Relaxed structures: P63mc GaN(11-20) on Pnma Sr2Sn(100)

2 cells of GaN(11-20) on 1 of Sr2Sn(100), with [1-100] along [010]; the film is strained by −2.8% and −2.9% in the plane and +2.1% along its normal. The learned potential PET-MAD placed the film on the substrate, for up to three pairs of terminations. DFT then relaxed up to 6 Å on each side of the interface, with the rest of the substrate held and the rest of the film rigid, and the same atoms of each slab alone.

The interface (48 Ga, 48 N, 12 Sn and 24 Sr atoms), relaxed in r2SCAN+rVV10:
132
Lattice="5.3505 0 0 0 10.0776 0 0 0 57.6" pbc="T T F"
Sr 1.34 8.2 7.058
Sr 1.336 4.123 7.539
Sn 4.017 6.237 8.325
Sn 1.341 1.127 8.776
Sr 4.016 9.497 9.493
Sr 4.018 3.242 10.466
Sr 1.345 6.861 10.92
Sr 1.338 0.743 12.085
Sn 1.338 3.962 12.882
Sn 4.013 9 12.863
Sr 4.013 5.782 13.66
Sr 4.013 1.824 14.791
Sr 1.338 8.253 15.148
Sr 1.338 4.296 16.279
Sn 1.338 1.077 17.076
Sn 4.013 6.116 17.057
Sr 4.013 9.335 17.855
Sr 4.013 3.214 18.985
Sr 1.338 6.863 19.343
Sr 1.338 0.743 20.473
Sn 1.338 3.962 21.27
Sn 4.013 9 21.251
Sr 4.013 5.782 22.049
Sr 4.013 1.824 23.179
Sr 1.338 8.253 23.537
Sr 1.338 4.296 24.667
Sn 4.013 6.116 25.445
Sn 1.338 1.077 25.465
Sr 4.059 9.313 26.331
Sr 3.933 3.208 27.293
Sr 1.319 6.804 27.826
Sr 1.433 0.553 28.931
Sn 1.083 3.864 29.555
Sn 4.233 8.955 29.66
Sr 4.101 5.889 30.767
Sr 3.968 2.09 31.017
Ga 0.25 8.894 32.332
Ga 0.666 3.904 32.473
N 2.466 4.595 32.605
N 0.24 6.979 32.583
N 2.087 9.512 32.607
N 0.305 2.045 32.718
Ga 1.865 1.17 33.05
Ga 1.919 6.348 32.969
N 5.018 4.523 34.196
Ga 3.011 8.957 34.196
N 4.833 9.533 34.17
Ga 4.806 1.371 34.305
N 3.017 2.029 34.289
Ga 3.182 3.957 34.251
Ga 4.827 6.438 34.265
N 3.015 7.051 34.321
Ga 0.358 8.965 35.819
Ga 2.173 1.402 35.947
N 0.354 1.997 35.907
Ga 0.441 3.921 35.853
N 2.27 4.521 35.887
Ga 2.171 6.438 35.949
N 0.354 7.043 35.888
N 2.189 9.565 35.877
Ga 4.869 1.393 37.523
N 3.055 2.01 37.527
Ga 3.095 3.93 37.516
N 4.919 4.524 37.493
Ga 4.87 6.445 37.512
N 3.051 7.049 37.529
Ga 3.057 8.969 37.495
N 4.884 9.553 37.491
Ga 2.197 1.405 39.133
N 0.376 2.002 39.133
Ga 0.392 3.925 39.132
N 2.215 4.522 39.132
Ga 2.197 6.444 39.133
N 0.376 7.041 39.133
Ga 0.392 8.963 39.132
N 2.215 9.561 39.132
Ga 4.872 1.405 40.758
N 3.051 2.002 40.758
Ga 3.067 3.925 40.757
N 4.89 4.522 40.757
Ga 4.872 6.444 40.758
N 3.051 7.041 40.758
Ga 3.067 8.963 40.757
N 4.89 9.561 40.757
Ga 2.197 1.405 42.383
N 0.376 2.002 42.383
Ga 0.392 3.925 42.382
N 2.215 4.522 42.382
Ga 2.197 6.444 42.383
N 0.376 7.041 42.383
Ga 0.392 8.963 42.382
N 2.215 9.561 42.382
Ga 4.872 1.405 44.008
N 3.051 2.002 44.008
Ga 3.067 3.925 44.008
N 4.89 4.522 44.007
Ga 4.872 6.444 44.008
N 3.051 7.041 44.008
Ga 3.067 8.963 44.008
N 4.89 9.561 44.007
Ga 2.197 1.405 45.634
N 0.376 2.002 45.634
Ga 0.392 3.925 45.633
N 2.215 4.522 45.633
Ga 2.197 6.444 45.634
N 0.376 7.041 45.634
Ga 0.392 8.963 45.633
N 2.215 9.561 45.633
Ga 4.866 1.396 47.236
Ga 3.075 3.916 47.235
Ga 4.866 6.435 47.236
Ga 3.075 8.954 47.235
N 3.042 1.993 47.262
N 4.898 4.513 47.262
N 3.042 7.032 47.262
N 4.898 9.552 47.262
Ga 2.181 1.401 48.915
N 0.371 2.001 48.874
Ga 0.41 3.92 48.915
N 2.219 4.521 48.874
Ga 2.181 6.44 48.915
N 0.371 7.04 48.874
Ga 0.41 8.958 48.915
N 2.219 9.56 48.874
Ga 4.7 1.272 50.305
Ga 3.242 3.79 50.304
Ga 4.7 6.31 50.305
Ga 3.242 8.829 50.304
N 3.009 1.99 50.541
N 4.932 4.511 50.542
N 3.009 7.029 50.541
N 4.932 9.55 50.542

The strained slab of P63mc GaN(11-20) alone (48 Ga and 48 N atoms), relaxed in r2SCAN+rVV10:
96
Lattice="5.3505 0 0 0 10.0776 0 0 0 32" pbc="T T F"
N 0.353 2.031 7.034
N 2.264 4.551 7.033
N 0.353 7.07 7.034
N 2.264 9.589 7.033
Ga 2.047 1.315 7.251
Ga 0.571 3.834 7.25
Ga 2.047 6.354 7.251
Ga 0.571 8.873 7.25
Ga 4.872 1.439 8.654
N 3.063 2.04 8.697
Ga 3.095 3.958 8.654
N 4.905 4.56 8.696
Ga 4.872 6.478 8.654
N 3.063 7.079 8.697
Ga 3.096 8.997 8.654
N 4.905 9.599 8.696
Ga 2.203 1.433 10.331
N 0.38 2.031 10.312
Ga 0.414 3.952 10.331
N 2.237 4.551 10.312
Ga 2.203 6.471 10.331
N 0.38 7.07 10.312
Ga 0.414 8.991 10.331
N 2.237 9.59 10.312
Ga 4.885 1.438 11.936
N 3.065 2.037 11.941
Ga 3.083 3.957 11.935
N 4.903 4.557 11.94
Ga 4.885 6.476 11.936
N 3.065 7.076 11.941
Ga 3.083 8.996 11.935
N 4.903 9.596 11.94
Ga 2.21 1.438 13.559
N 0.389 2.035 13.559
Ga 0.406 3.958 13.558
N 2.228 4.555 13.558
Ga 2.21 6.477 13.559
N 0.389 7.074 13.559
Ga 0.406 8.997 13.558
N 2.228 9.594 13.558
Ga 4.886 1.438 15.184
N 3.064 2.035 15.184
Ga 3.081 3.958 15.184
N 4.903 4.555 15.183
Ga 4.886 6.477 15.184
N 3.064 7.074 15.184
Ga 3.081 8.997 15.184
N 4.903 9.594 15.183
Ga 2.21 1.438 16.809
N 0.389 2.035 16.809
Ga 0.406 3.958 16.809
N 2.228 4.555 16.808
Ga 2.21 6.477 16.809
N 0.389 7.074 16.809
Ga 0.406 8.997 16.809
N 2.228 9.594 16.808
Ga 4.886 1.438 18.435
N 3.064 2.035 18.435
Ga 3.081 3.958 18.434
N 4.903 4.555 18.434
Ga 4.886 6.477 18.435
N 3.064 7.074 18.435
Ga 3.081 8.997 18.434
N 4.903 9.594 18.434
Ga 2.21 1.438 20.06
N 0.389 2.035 20.06
Ga 0.406 3.958 20.059
N 2.228 4.555 20.059
Ga 2.21 6.477 20.06
N 0.389 7.074 20.06
Ga 0.406 8.997 20.059
N 2.228 9.594 20.059
Ga 4.879 1.429 21.663
N 3.056 2.026 21.688
Ga 3.088 3.949 21.662
N 4.911 4.546 21.688
Ga 4.879 6.468 21.663
N 3.056 7.065 21.688
Ga 3.088 8.988 21.662
N 4.911 9.585 21.688
Ga 2.194 1.434 23.342
N 0.385 2.034 23.301
Ga 0.423 3.953 23.342
N 2.232 4.554 23.3
Ga 2.194 6.473 23.342
N 0.385 7.073 23.301
Ga 0.423 8.992 23.342
N 2.232 9.593 23.3
Ga 4.714 1.305 24.731
Ga 3.255 3.823 24.73
Ga 4.714 6.343 24.731
Ga 3.255 8.862 24.73
N 3.022 2.023 24.968
N 4.945 4.544 24.968
N 3.022 7.062 24.968
N 4.945 9.583 24.968
